Relaxed structures from a DFT study of Li on Zn's site next to a vacancy of Zn in ZnO (P63mc)

They can include metastable forms and reference structures, such as a clean host or a free molecule. Learned potentials proposed many of the starting structures, and made any amorphous part.

A periodic cell (LiO150Zn148, charge -1, net moment 2 μB), relaxed in DD-r2SCAN (23.1% exact exchange):
299
Lattice="16.1289 0 0 -8.0644 13.968 0 0 0 15.5288" pbc="T T T"
Zn 6.551 1.886 0.049
Zn 9.694 1.854 0.002
Zn 12.908 1.859 0.001
Zn -1.612 4.651 0.001
Zn 4.837 4.655 0.005
Zn 8.07 4.662 0.002
Zn 11.291 4.656 0.001
Zn 9.674 7.448 -0.001
Zn 6.452 7.457 -0.001
Zn -4.829 10.192 0.028
Zn 3.098 1.867 0.053
Li -6.546 13.113 0.07
O -0.006 1.872 1.973
O 3.219 1.886 1.989
O 6.459 1.878 1.983
O 9.675 1.865 1.972
O 12.899 1.866 1.972
O -1.616 4.659 1.972
O 1.613 4.66 1.968
O 4.84 4.661 1.974
O 8.063 4.657 1.971
O 11.288 4.657 1.972
O 0.001 7.443 1.97
O 3.226 7.448 1.969
O 6.45 7.445 1.971
O 9.675 7.446 1.969
O -3.228 7.45 1.969
O -4.844 10.232 1.972
O -1.608 10.229 1.967
O 1.615 10.24 1.961
O 4.836 10.24 1.965
O 8.057 10.232 1.97
O -6.476 13.045 1.989
O 0.014 13.042 1.969
O 3.228 13.039 1.971
O 6.44 13.038 1.967
O -3.241 13.053 2.144
Zn -4.854 12.147 2.522
Zn -1.649 12.123 2.518
Zn 1.607 0.9 2.575
Zn 4.831 0.912 2.575
Zn 8.063 0.917 2.596
Zn 11.289 0.929 2.585
Zn 14.519 0.926 2.576
Zn 0 3.725 2.583
Zn 3.224 3.736 2.602
Zn 6.449 3.734 2.604
Zn 9.676 3.724 2.588
Zn 12.903 3.725 2.587
Zn -1.615 6.523 2.585
Zn 1.612 6.52 2.587
Zn 4.837 6.523 2.59
Zn 8.063 6.521 2.589
Zn 11.29 6.523 2.585
Zn -3.222 9.325 2.585
Zn -0.002 9.315 2.574
Zn 3.223 9.314 2.579
Zn 6.45 9.314 2.581
Zn 9.671 9.318 2.585
Zn 1.61 12.104 2.574
Zn 4.841 12.104 2.578
Zn 8.081 12.114 2.556
O -1.591 12.094 4.549
O 1.606 0.945 4.563
O 8.069 0.939 4.565
O 11.289 0.934 4.558
O 14.509 0.935 4.553
O 4.84 0.968 4.578
O -0.004 3.733 4.557
O 3.223 3.741 4.57
O 6.454 3.737 4.571
O 9.677 3.728 4.56
O 12.901 3.727 4.56
O -1.614 6.517 4.557
O 1.614 6.52 4.559
O 4.837 6.52 4.562
O 8.062 6.517 4.561
O 11.288 6.515 4.558
O -3.227 9.303 4.557
O 0.006 9.303 4.55
O 3.226 9.309 4.553
O 6.445 9.306 4.556
O 9.67 9.301 4.557
O -4.862 12.09 4.561
O 1.621 12.104 4.551
O 4.833 12.102 4.554
O 8.045 12.099 4.551
Zn -1.611 10.247 5.148
Zn -6.459 13.034 5.135
Zn -3.23 13.034 5.075
Zn -0.006 1.866 5.162
Zn 3.22 1.867 5.169
Zn 6.452 1.866 5.178
Zn 9.68 1.864 5.175
Zn 12.902 1.863 5.172
Zn -1.616 4.657 5.175
Zn 1.606 4.66 5.18
Zn 4.838 4.66 5.184
Zn 8.069 4.659 5.183
Zn 11.29 4.656 5.177
Zn -3.227 7.448 5.171
Zn -0.002 7.45 5.17
Zn 9.677 7.448 5.175
Zn 3.224 7.452 5.175
Zn 6.451 7.451 5.176
Zn -4.843 10.246 5.153
Zn 1.611 10.244 5.162
Zn 4.837 10.243 5.169
Zn 8.061 10.245 5.158
Zn -0.002 13.031 5.152
Zn 3.225 13.037 5.167
Zn 6.447 13.037 5.159
O -0.01 1.869 7.137
O 3.222 1.871 7.148
O 9.683 1.867 7.146
O 12.9 1.865 7.145
O -1.615 4.657 7.147
O 11.29 4.656 7.149
O -3.227 7.441 7.143
O 0 7.446 7.143
O 6.45 7.448 7.149
O 9.676 7.444 7.147
O 3.225 7.45 7.149
O -4.842 10.233 7.134
O -1.611 10.234 7.128
O 1.615 10.241 7.136
O 4.836 10.242 7.143
O 8.059 10.237 7.134
O -6.462 13.039 7.123
O -3.226 13.04 7.094
O 0.009 13.039 7.131
O 3.227 13.038 7.14
O 6.443 13.039 7.135
O 6.457 1.87 7.154
O 1.609 4.66 7.151
O 4.838 4.661 7.155
O 8.066 4.658 7.154
Zn 1.606 0.93 7.732
Zn 4.836 0.921 7.728
Zn 8.069 0.928 7.749
Zn -3.226 9.311 7.741
Zn 0 9.313 7.749
Zn -4.837 12.11 7.706
Zn -1.619 12.107 7.708
Zn 1.613 12.103 7.75
Zn 8.061 12.105 7.735
Zn 11.292 0.928 7.761
Zn 14.514 0.929 7.755
Zn -0.003 3.724 7.763
Zn 3.223 3.727 7.763
Zn 6.451 3.728 7.765
Zn 9.679 3.725 7.768
Zn 12.903 3.724 7.764
Zn -1.613 6.519 7.763
Zn 1.611 6.521 7.767
Zn 4.837 6.523 7.769
Zn 8.063 6.521 7.768
Zn 11.29 6.519 7.764
Zn 3.224 9.315 7.763
Zn 6.45 9.314 7.76
Zn 9.674 9.313 7.75
Zn 4.838 12.105 7.758
O 1.606 0.934 9.704
O 4.838 0.932 9.715
O 8.07 0.932 9.72
O 11.292 0.929 9.732
O 14.515 0.929 9.726
O -0.001 3.725 9.734
O 3.224 3.729 9.736
O 6.451 3.731 9.738
O 9.678 3.725 9.739
O 12.903 3.724 9.736
O -1.612 6.517 9.734
O 1.612 6.519 9.738
O 4.838 6.52 9.741
O 8.063 6.519 9.74
O 11.29 6.517 9.736
O -3.226 9.306 9.713
O 0.005 9.31 9.719
O 3.226 9.313 9.734
O 6.45 9.312 9.731
O 9.671 9.309 9.722
O -4.841 12.101 9.69
O -1.609 12.102 9.686
O 1.618 12.102 9.719
O 4.838 12.104 9.729
O 8.057 12.102 9.706
Zn 0.001 1.857 10.348
Zn 3.214 1.857 10.324
Zn 6.457 1.861 10.323
Zn -3.225 7.453 10.349
Zn -4.839 10.242 10.319
Zn -1.613 10.246 10.325
Zn 8.064 10.251 10.348
Zn -6.457 13.036 10.308
Zn -3.222 13.022 10.29
Zn -0.003 13.029 10.326
Zn 6.456 13.033 10.348
Zn 9.679 1.858 10.35
Zn 12.906 1.858 10.35
Zn -1.612 4.655 10.354
Zn 1.609 4.656 10.355
Zn 4.835 4.657 10.356
Zn 8.067 4.658 10.355
Zn 11.292 4.656 10.356
Zn -0.002 7.455 10.353
Zn 3.223 7.453 10.356
Zn 6.451 7.455 10.356
Zn 9.678 7.453 10.351
Zn 1.609 10.245 10.352
Zn 4.839 10.245 10.354
Zn 3.225 13.032 10.351
O 0.001 1.858 12.311
O 3.221 1.852 12.3
O 6.456 1.859 12.304
O 9.68 1.862 12.32
O 12.905 1.861 12.319
O -1.611 4.654 12.324
O 1.613 4.653 12.326
O 4.836 4.651 12.329
O 8.065 4.655 12.327
O 11.291 4.656 12.326
O -3.226 7.448 12.319
O 9.678 7.45 12.321
O 0 7.452 12.321
O 3.225 7.451 12.326
O 6.45 7.452 12.326
O -4.837 10.241 12.292
O -1.619 10.236 12.282
O 1.608 10.245 12.32
O 4.84 10.243 12.322
O 8.07 10.248 12.312
O -6.449 13.038 12.268
O -3.227 13.026 12.271
O 0.002 13.041 12.284
O 3.226 13.032 12.319
O 6.459 13.034 12.311
Zn 4.838 0.902 12.816
Zn 8.069 0.915 12.929
Zn 11.294 0.925 12.937
Zn 14.521 0.924 12.939
Zn 0 3.711 12.944
Zn 3.22 3.709 12.938
Zn 6.452 3.72 12.934
Zn 9.68 3.721 12.943
Zn 12.906 3.721 12.941
Zn -1.611 6.519 12.939
Zn 1.609 6.52 12.941
Zn 4.838 6.519 12.943
Zn 8.064 6.522 12.938
Zn 11.292 6.521 12.942
Zn -3.221 9.32 12.93
Zn -0.016 9.324 12.947
Zn 3.221 9.319 12.942
Zn 6.461 9.324 12.945
Zn 9.68 9.32 12.934
Zn -4.835 12.118 12.862
Zn 1.598 12.112 12.946
Zn 4.848 12.11 12.943
Zn 1.605 0.905 12.969
Zn -1.614 12.101 12.965
Zn 8.086 12.118 12.974
O 4.837 1.199 14.808
O -5.097 11.993 14.812
O -1.521 12.055 14.848
O 1.591 0.943 14.898
O 8.083 0.933 14.9
O 11.298 0.933 14.906
O 14.505 0.931 14.905
O -0.003 3.723 14.913
O 3.233 3.715 14.911
O 6.453 3.721 14.909
O 9.676 3.723 14.914
O 12.9 3.724 14.911
O -1.613 6.511 14.909
O 1.617 6.511 14.91
O 4.84 6.514 14.913
O 8.061 6.515 14.909
O 11.29 6.516 14.912
O -3.229 9.302 14.899
O 0.001 9.293 14.909
O 3.226 9.314 14.911
O 6.458 9.31 14.912
O 9.678 9.3 14.903
O 1.633 12.115 14.909
O 4.848 12.109 14.909
O 8.072 12.103 14.903
Zn 0.002 1.838 15.525
Zn 1.609 4.652 15.525
Zn -3.219 7.449 15.527
Zn 0 7.448 15.527
Zn 3.225 7.454 15.525
Zn 4.845 10.249 15.52
Zn -1.626 10.292 15.518
Zn 1.597 10.253 15.513
Zn 8.077 10.283 15.522
Zn -0.042 13.014 15.522
Zn 3.236 13.034 15.527
Zn 6.494 13.024 15.518

A periodic cell (LiO150Zn148, charge -2, net moment 1 μB), relaxed in DD-r2SCAN (23.1% exact exchange):
299
Lattice="16.1289 0 0 -8.0644 13.968 0 0 0 15.5288" pbc="T T T"
Zn 9.672 1.86 -0.001
Zn 12.906 1.862 0.003
Zn -1.617 4.653 0.005
Zn 8.068 4.658 0.002
Zn 11.29 4.659 0.005
Zn -3.221 7.45 0.003
Zn 0.003 7.439 0.003
Zn 9.675 7.453 0.001
Zn -4.824 10.197 0.027
Li -6.537 13.129 0.055
O -0.015 1.875 1.975
O 3.211 1.884 1.971
O 6.468 1.88 1.966
O 9.682 1.868 1.973
O 12.898 1.869 1.976
O -1.621 4.662 1.978
O 1.603 4.666 1.974
O 4.84 4.663 1.965
O 8.073 4.666 1.976
O 11.29 4.661 1.977
O 0.001 7.439 1.977
O 6.451 7.449 1.973
O 9.677 7.449 1.973
O -3.228 7.451 1.975
O 3.226 7.45 1.97
O -4.844 10.225 1.972
O -1.602 10.213 1.971
O 1.618 10.239 1.964
O 4.837 10.241 1.969
O 8.057 10.233 1.972
O -6.481 13.04 1.982
O 0.022 13.039 1.965
O 3.233 13.04 1.974
O 6.438 13.039 1.969
O -3.234 13.022 2.296
Zn 1.617 0.907 2.543
Zn 4.832 0.919 2.511
Zn -4.874 12.136 2.532
Zn -1.619 12.105 2.525
Zn 8.054 0.925 2.57
Zn 11.288 0.93 2.584
Zn 14.518 0.928 2.576
Zn -0.001 3.725 2.582
Zn 3.224 3.724 2.568
Zn 6.45 3.725 2.571
Zn 9.675 3.724 2.587
Zn 12.902 3.726 2.591
Zn -1.615 6.523 2.59
Zn 1.616 6.518 2.588
Zn 4.838 6.516 2.58
Zn 8.063 6.523 2.589
Zn 11.289 6.524 2.59
Zn -3.222 9.327 2.591
Zn 0.006 9.309 2.58
Zn 3.225 9.313 2.579
Zn 6.45 9.313 2.583
Zn 9.67 9.318 2.589
Zn 1.614 12.105 2.571
Zn 4.842 12.105 2.581
Zn 8.078 12.117 2.555
O 1.599 0.943 4.545
O 3.22 3.746 4.548
O 6.458 3.743 4.55
O 8.076 0.937 4.55
O 11.292 0.934 4.56
O 14.505 0.934 4.555
O 4.84 0.981 4.553
O -0.008 3.735 4.559
O 9.681 3.73 4.561
O 12.9 3.728 4.565
O -1.615 6.517 4.564
O 1.614 6.522 4.562
O 4.838 6.523 4.556
O 8.063 6.521 4.563
O 11.288 6.516 4.564
O -3.227 9.3 4.563
O 0.011 9.298 4.557
O 3.228 9.309 4.556
O 6.445 9.307 4.559
O 9.667 9.297 4.561
O -4.884 12.076 4.573
O -1.567 12.077 4.561
O 1.629 12.102 4.55
O 4.833 12.102 4.557
O 8.039 12.098 4.551
Zn -3.228 13.036 4.993
Zn 3.22 1.867 5.134
Zn 6.452 1.867 5.145
Zn -6.466 13.041 5.132
Zn 0.006 13.037 5.15
Zn -0.003 1.864 5.154
Zn 9.677 1.864 5.168
Zn 12.902 1.863 5.176
Zn -1.615 4.657 5.179
Zn 1.61 4.657 5.169
Zn 4.838 4.654 5.161
Zn 8.065 4.658 5.173
Zn 11.289 4.657 5.181
Zn -3.228 7.448 5.178
Zn 0.001 7.446 5.177
Zn 6.449 7.449 5.176
Zn 9.676 7.447 5.181
Zn 3.227 7.45 5.175
Zn -4.844 10.241 5.164
Zn -1.608 10.239 5.158
Zn 1.613 10.245 5.165
Zn 4.837 10.243 5.173
Zn 8.061 10.247 5.162
Zn 3.227 13.038 5.17
Zn 6.446 13.038 5.162
O -3.225 13.036 7.046
O -0.013 1.87 7.13
O 3.217 1.874 7.117
O 6.462 1.873 7.124
O 9.685 1.868 7.141
O 12.9 1.865 7.149
O 1.609 4.66 7.143
O 4.838 4.662 7.135
O 8.067 4.66 7.146
O -3.227 7.441 7.15
O 0.001 7.445 7.149
O 6.449 7.449 7.15
O 3.226 7.45 7.149
O -4.843 10.229 7.142
O -1.61 10.229 7.136
O 1.617 10.241 7.139
O 4.837 10.242 7.147
O 8.058 10.238 7.139
O -6.466 13.04 7.12
O 0.013 13.04 7.128
O 3.228 13.038 7.144
O 6.443 13.039 7.138
O -1.617 4.658 7.152
O 11.29 4.657 7.154
O 9.675 7.445 7.154
Zn 1.611 0.934 7.723
Zn 4.836 0.916 7.682
Zn 8.063 0.932 7.74
Zn 3.227 3.722 7.748
Zn -4.827 12.12 7.689
Zn -1.628 12.117 7.69
Zn 8.063 12.107 7.74
Zn 11.289 0.93 7.765
Zn 14.517 0.931 7.758
Zn 0.001 3.723 7.761
Zn 6.448 3.723 7.751
Zn 9.674 3.724 7.767
Zn 12.902 3.724 7.77
Zn -1.612 6.519 7.77
Zn 1.614 6.517 7.768
Zn 4.837 6.515 7.767
Zn 8.061 6.518 7.77
Zn 11.289 6.519 7.771
Zn -3.226 9.313 7.751
Zn 0.002 9.314 7.757
Zn 3.225 9.313 7.768
Zn 6.45 9.313 7.765
Zn 9.673 9.315 7.759
Zn 1.611 12.105 7.754
Zn 4.838 12.106 7.765
O 1.606 0.936 9.69
O 4.838 0.933 9.661
O 8.068 0.934 9.707
O 11.29 0.931 9.735
O 14.515 0.932 9.727
O 0 3.726 9.73
O 3.226 3.728 9.715
O 6.449 3.73 9.719
O 9.676 3.726 9.737
O 12.902 3.725 9.74
O -1.613 6.518 9.74
O 1.613 6.517 9.738
O 4.838 6.517 9.738
O 8.062 6.518 9.74
O 11.289 6.518 9.742
O -3.227 9.308 9.72
O 0.006 9.31 9.725
O 3.226 9.311 9.738
O 6.45 9.312 9.736
O 9.672 9.312 9.73
O -4.838 12.108 9.675
O -1.612 12.107 9.67
O 1.617 12.102 9.722
O 4.838 12.106 9.734
O 8.058 12.103 9.709
Zn 3.23 1.85 10.321
Zn 0.01 1.856 10.35
Zn 6.44 1.853 10.321
Zn -4.837 10.257 10.322
Zn -1.613 10.259 10.325
Zn -6.449 13.043 10.305
Zn -3.22 13.044 10.293
Zn -0.011 13.035 10.325
Zn 9.669 1.857 10.353
Zn 12.905 1.858 10.356
Zn 1.619 4.648 10.357
Zn 4.835 4.646 10.358
Zn 8.056 4.65 10.357
Zn -1.609 4.654 10.358
Zn 11.288 4.655 10.36
Zn 3.225 7.448 10.36
Zn -3.225 7.456 10.356
Zn 0.001 7.455 10.358
Zn 6.448 7.45 10.36
Zn 9.675 7.454 10.357
Zn 1.609 10.247 10.359
Zn 4.838 10.245 10.36
Zn 8.064 10.253 10.354
Zn 3.221 13.034 10.358
Zn 6.458 13.036 10.354
O -0.002 1.859 12.309
O 3.214 1.85 12.269
O 6.459 1.859 12.274
O 9.679 1.863 12.319
O 12.903 1.862 12.324
O 4.836 4.647 12.322
O -1.612 4.656 12.326
O 1.616 4.651 12.321
O 8.06 4.655 12.323
O 11.289 4.658 12.328
O 3.227 7.45 12.328
O -3.227 7.451 12.325
O 0.002 7.452 12.324
O 6.448 7.452 12.328
O 9.676 7.453 12.326
O -1.618 10.24 12.28
O 1.61 10.247 12.325
O 4.84 10.243 12.328
O -4.837 10.253 12.294
O 8.067 10.25 12.317
O -6.45 13.041 12.262
O -3.223 13.038 12.252
O 0.002 13.044 12.279
O 3.226 13.034 12.323
O 6.457 13.037 12.316
Zn 8.048 0.924 12.934
Zn 11.287 0.928 12.944
Zn 14.525 0.928 12.946
Zn 0.007 3.712 12.946
Zn 9.671 3.721 12.944
Zn 12.905 3.722 12.944
Zn -1.61 6.521 12.943
Zn 1.613 6.51 12.945
Zn 4.837 6.504 12.949
Zn 8.061 6.515 12.943
Zn 11.29 6.523 12.946
Zn -3.22 9.33 12.929
Zn -0.019 9.329 12.949
Zn 3.221 9.316 12.949
Zn 9.684 9.327 12.935
Zn -4.819 12.146 12.865
Zn 4.847 12.112 12.948
Zn 1.624 0.916 12.974
Zn 4.836 0.913 12.967
Zn 3.227 3.681 12.954
Zn 6.444 3.694 12.951
Zn 6.461 9.321 12.951
Zn -1.632 12.123 12.968
Zn 1.589 12.118 12.952
Zn 8.093 12.126 12.975
O 4.83 1.113 14.835
O -5.107 11.987 14.806
O -1.473 12.007 14.839
O 8.082 0.942 14.898
O 11.294 0.94 14.912
O 14.505 0.938 14.911
O 1.588 0.956 14.898
O -0.018 3.733 14.912
O 3.206 3.746 14.91
O 6.477 3.747 14.91
O 9.686 3.73 14.913
O 12.898 3.728 14.914
O -1.617 6.513 14.913
O 1.614 6.515 14.912
O 4.841 6.514 14.916
O 8.069 6.524 14.912
O 11.29 6.52 14.916
O -3.228 9.298 14.9
O 0.014 9.277 14.91
O 3.229 9.313 14.917
O 6.459 9.31 14.917
O 9.68 9.306 14.905
O 1.641 12.116 14.913
O 4.85 12.112 14.914
O 8.068 12.105 14.904
Zn 0.019 1.848 15.523
Zn 3.215 1.801 15.51
Zn 6.424 1.824 15.513
Zn 1.607 4.645 15.526
Zn 4.835 4.623 15.512
Zn 3.226 7.446 15.523
Zn 6.451 7.45 15.527
Zn -1.613 10.267 15.522
Zn 1.597 10.257 15.512
Zn 4.846 10.25 15.522
Zn 8.079 10.286 15.523
Zn -0.05 13.035 15.511
Zn 3.236 13.041 15.527
Zn 6.496 13.033 15.518

A periodic cell (LiO150Zn148, charge -3), relaxed in DD-r2SCAN (23.1% exact exchange):
299
Lattice="16.1289 0 0 -8.0644 13.968 0 0 0 15.5288" pbc="T T T"
Zn 9.677 1.864 0
Zn 1.612 10.244 0.002
O -0.094 1.911 1.969
O 3.318 1.911 1.969
O 6.484 1.866 1.958
O 9.677 1.865 1.974
O 12.87 1.866 1.958
O -1.629 4.675 1.957
O 1.612 4.672 1.955
O 4.853 4.675 1.957
O 8.068 4.655 1.967
O 11.286 4.655 1.967
O -3.226 7.438 1.972
O 6.45 7.438 1.972
O 9.677 7.435 1.965
O 0 7.453 1.971
O 3.225 7.453 1.971
O -4.822 10.2 1.957
O -1.603 10.234 1.968
O 1.612 10.24 1.977
O 4.827 10.234 1.968
O 8.047 10.2 1.957
O -6.452 12.926 2.035
O -3.197 13.027 1.959
O 0.011 13.033 1.972
O 3.213 13.033 1.972
O 6.422 13.027 1.959
Zn 1.612 0.888 2.142
Zn -4.835 12.092 2.53
Zn 8.059 12.092 2.53
Zn 4.85 0.924 2.554
Zn 8.069 0.926 2.584
Zn 11.285 0.926 2.584
Zn 14.504 0.924 2.554
Zn -0.003 3.726 2.557
Zn 3.227 3.726 2.557
Zn 6.445 3.72 2.569
Zn 9.677 3.725 2.584
Zn 12.908 3.72 2.569
Zn -1.612 6.518 2.584
Zn 1.612 6.516 2.578
Zn 4.836 6.518 2.584
Zn 8.065 6.516 2.583
Zn 11.289 6.516 2.583
Zn -3.22 9.304 2.576
Zn 0.001 9.309 2.59
Zn 3.224 9.309 2.59
Zn 6.445 9.304 2.576
Zn 9.677 9.316 2.557
Zn -1.609 12.1 2.573
Zn 1.612 12.101 2.592
Zn 4.834 12.1 2.573
O 1.612 0.94 4.394
O 4.864 0.926 4.535
O 14.49 0.926 4.535
O -0.006 3.748 4.536
O 3.231 3.748 4.536
O 6.458 3.728 4.545
O 12.895 3.728 4.545
O 9.677 9.296 4.537
O -4.81 12.081 4.531
O -1.594 12.095 4.548
O 4.819 12.095 4.548
O 8.034 12.081 4.531
O 8.072 0.929 4.558
O 11.281 0.929 4.558
O 9.677 3.725 4.56
O -1.614 6.521 4.558
O 1.612 6.53 4.551
O 4.839 6.521 4.558
O 8.064 6.514 4.559
O 11.289 6.514 4.559
O -3.216 9.299 4.552
O 0.003 9.309 4.563
O 3.222 9.309 4.563
O 6.44 9.299 4.552
O 1.612 12.101 4.565
Zn 0.032 1.84 5.045
Zn 3.192 1.84 5.045
Zn -6.452 13.066 4.998
Zn 1.612 4.652 5.147
Zn -4.842 10.239 5.145
Zn 8.066 10.239 5.145
Zn -3.225 13.034 5.133
Zn 6.449 13.034 5.133
Zn 6.448 1.863 5.161
Zn 9.677 1.863 5.18
Zn 12.905 1.863 5.161
Zn -1.614 4.649 5.162
Zn 4.838 4.649 5.162
Zn 8.062 4.654 5.177
Zn 11.291 4.654 5.177
Zn -3.227 7.446 5.178
Zn -0.001 7.445 5.177
Zn 3.226 7.445 5.177
Zn 6.451 7.446 5.178
Zn 9.677 7.45 5.173
Zn -1.617 10.242 5.173
Zn 1.612 10.241 5.183
Zn 4.841 10.242 5.173
Zn -0.002 13.037 5.177
Zn 3.226 13.037 5.177
O -0.004 1.864 7.041
O 3.228 1.864 7.041
O -6.452 13.037 7.013
O 6.458 1.868 7.129
O 12.895 1.868 7.129
O -1.621 4.658 7.13
O 1.612 4.663 7.114
O 4.845 4.658 7.13
O 8.065 4.656 7.148
O 11.289 4.656 7.148
O -3.226 7.448 7.148
O -0.001 7.45 7.147
O 3.226 7.45 7.147
O 6.45 7.448 7.148
O 9.677 7.447 7.144
O -4.84 10.229 7.115
O -1.613 10.241 7.144
O 4.837 10.241 7.144
O 8.065 10.229 7.115
O -3.214 13.035 7.102
O 0.001 13.036 7.147
O 3.223 13.036 7.147
O 6.439 13.035 7.102
O 9.677 1.862 7.15
O 1.612 10.242 7.154
Zn 1.612 0.924 7.659
Zn 4.816 0.935 7.713
Zn 14.538 0.935 7.713
Zn 0.004 3.7 7.717
Zn 3.22 3.7 7.717
Zn -4.858 12.12 7.685
Zn 8.083 12.12 7.685
Zn 8.055 0.933 7.768
Zn 11.298 0.933 7.768
Zn 6.445 3.721 7.767
Zn 9.677 3.724 7.771
Zn 12.909 3.721 7.767
Zn -1.613 6.51 7.768
Zn 1.612 6.506 7.763
Zn 4.837 6.51 7.768
Zn 8.064 6.52 7.77
Zn 11.289 6.52 7.77
Zn -3.236 9.319 7.765
Zn -0.005 9.311 7.77
Zn 3.23 9.311 7.77
Zn 6.461 9.319 7.765
Zn 9.677 9.322 7.761
Zn -1.626 12.111 7.76
Zn 1.612 12.108 7.771
Zn 4.851 12.111 7.76
O 1.612 0.934 9.611
O -4.828 12.108 9.638
O 8.053 12.108 9.638
O 4.837 0.923 9.668
O 8.061 0.933 9.732
O 11.292 0.933 9.732
O 14.516 0.923 9.668
O 0.005 3.73 9.672
O 3.219 3.73 9.672
O 6.448 3.723 9.732
O 9.677 3.727 9.739
O 12.906 3.723 9.732
O -1.616 6.517 9.733
O 1.612 6.524 9.729
O 4.84 6.517 9.733
O 8.067 6.519 9.737
O 11.287 6.519 9.737
O -3.233 9.316 9.729
O -0.003 9.313 9.738
O 3.227 9.313 9.738
O 6.457 9.316 9.729
O 9.677 9.321 9.724
O -1.612 12.105 9.724
O 1.612 12.108 9.739
O 4.836 12.105 9.724
Zn 1.612 4.634 10.33
Zn -3.257 13.043 10.33
Zn 6.482 13.043 10.33
Zn -6.452 13.07 10.326
Zn 0.039 1.836 10.36
Zn 3.185 1.836 10.36
Zn 6.413 1.848 10.354
Zn 12.94 1.848 10.354
Zn 9.677 1.859 10.355
Zn -1.586 4.633 10.355
Zn 4.811 4.633 10.355
Zn 8.054 4.653 10.36
Zn 11.299 4.653 10.36
Zn -0.002 7.444 10.355
Zn 3.227 7.444 10.355
Zn -3.227 7.458 10.356
Zn 6.451 7.458 10.356
Zn 9.677 7.47 10.359
Zn -1.625 10.249 10.356
Zn 1.612 10.244 10.356
Zn 4.85 10.249 10.356
Zn -4.85 10.293 10.359
Zn 8.075 10.293 10.359
Zn -0.011 13.04 10.356
Zn 3.236 13.04 10.356
O -0.189 1.974 12.218
O 3.414 1.974 12.218
O -6.452 12.808 12.172
O 6.49 1.856 12.311
O 9.677 1.861 12.322
O 12.864 1.856 12.311
O -1.627 4.697 12.314
O 1.612 4.687 12.295
O 4.852 4.697 12.314
O 8.063 4.657 12.327
O 11.291 4.657 12.327
O -3.226 7.456 12.322
O 0.002 7.463 12.324
O 3.223 7.463 12.324
O 6.451 7.456 12.322
O 9.677 7.455 12.324
O -4.817 10.224 12.309
O -1.605 10.243 12.323
O 1.612 10.243 12.325
O 4.829 10.243 12.323
O 8.041 10.224 12.309
O -3.212 13.025 12.289
O 0.004 13.027 12.323
O 3.22 13.027 12.323
O 6.437 13.025 12.289
Zn 4.801 0.923 12.911
Zn 8.065 0.924 12.94
Zn 11.288 0.924 12.94
Zn 14.552 0.923 12.911
Zn 0.017 3.699 12.912
Zn 3.207 3.699 12.912
Zn 6.425 3.71 12.919
Zn 9.677 3.723 12.935
Zn 12.928 3.71 12.919
Zn -1.614 6.529 12.941
Zn 1.612 6.517 12.939
Zn 4.839 6.529 12.941
Zn 8.063 6.525 12.935
Zn 11.29 6.525 12.935
Zn -3.233 9.325 12.945
Zn -0.002 9.318 12.946
Zn 3.227 9.318 12.946
Zn 6.457 9.325 12.945
Zn 9.677 9.355 12.921
Zn -1.634 12.113 12.942
Zn 1.612 12.105 12.945
Zn 4.858 12.113 12.942
Zn -4.888 12.164 12.969
Zn 8.113 12.164 12.969
O 4.873 0.929 14.887
O 8.077 0.928 14.913
O 11.276 0.928 14.913
O 14.48 0.929 14.887
O -0.009 3.744 14.89
O 3.234 3.744 14.89
O 6.457 3.727 14.9
O 9.677 3.724 14.91
O 12.897 3.727 14.9
O -1.614 6.525 14.914
O 1.612 6.522 14.912
O 4.839 6.525 14.914
O 8.064 6.513 14.909
O 11.289 6.513 14.909
O -3.218 9.297 14.915
O 0.001 9.313 14.918
O 3.223 9.313 14.918
O 6.443 9.297 14.915
O 9.677 9.295 14.899
O -4.809 12.08 14.899
O -1.604 12.106 14.912
O 1.612 12.103 14.917
O 4.828 12.106 14.912
O 8.033 12.08 14.899
Zn 0.01 1.837 15.44
Zn 3.214 1.837 15.44
O 1.612 0.892 15.493
Zn 6.449 1.859 15.511
Zn 12.904 1.859 15.511
Zn -1.61 4.649 15.51
Zn 1.612 4.631 15.505
Zn 4.834 4.649 15.51
Zn 8.06 4.653 15.519
Zn 11.293 4.653 15.519
Zn -3.23 7.449 15.526
Zn -0.001 7.446 15.525
Zn 3.225 7.446 15.525
Zn 6.455 7.449 15.526
Zn 9.677 7.455 15.517
Zn -4.851 10.274 15.501
Zn -1.626 10.251 15.52
Zn 4.85 10.251 15.52
Zn 8.076 10.274 15.501
Li -6.452 13.001 15.526
Zn -3.274 13.038 15.502
Zn -0.007 13.037 15.525
Zn 3.232 13.037 15.525
Zn 6.499 13.038 15.502
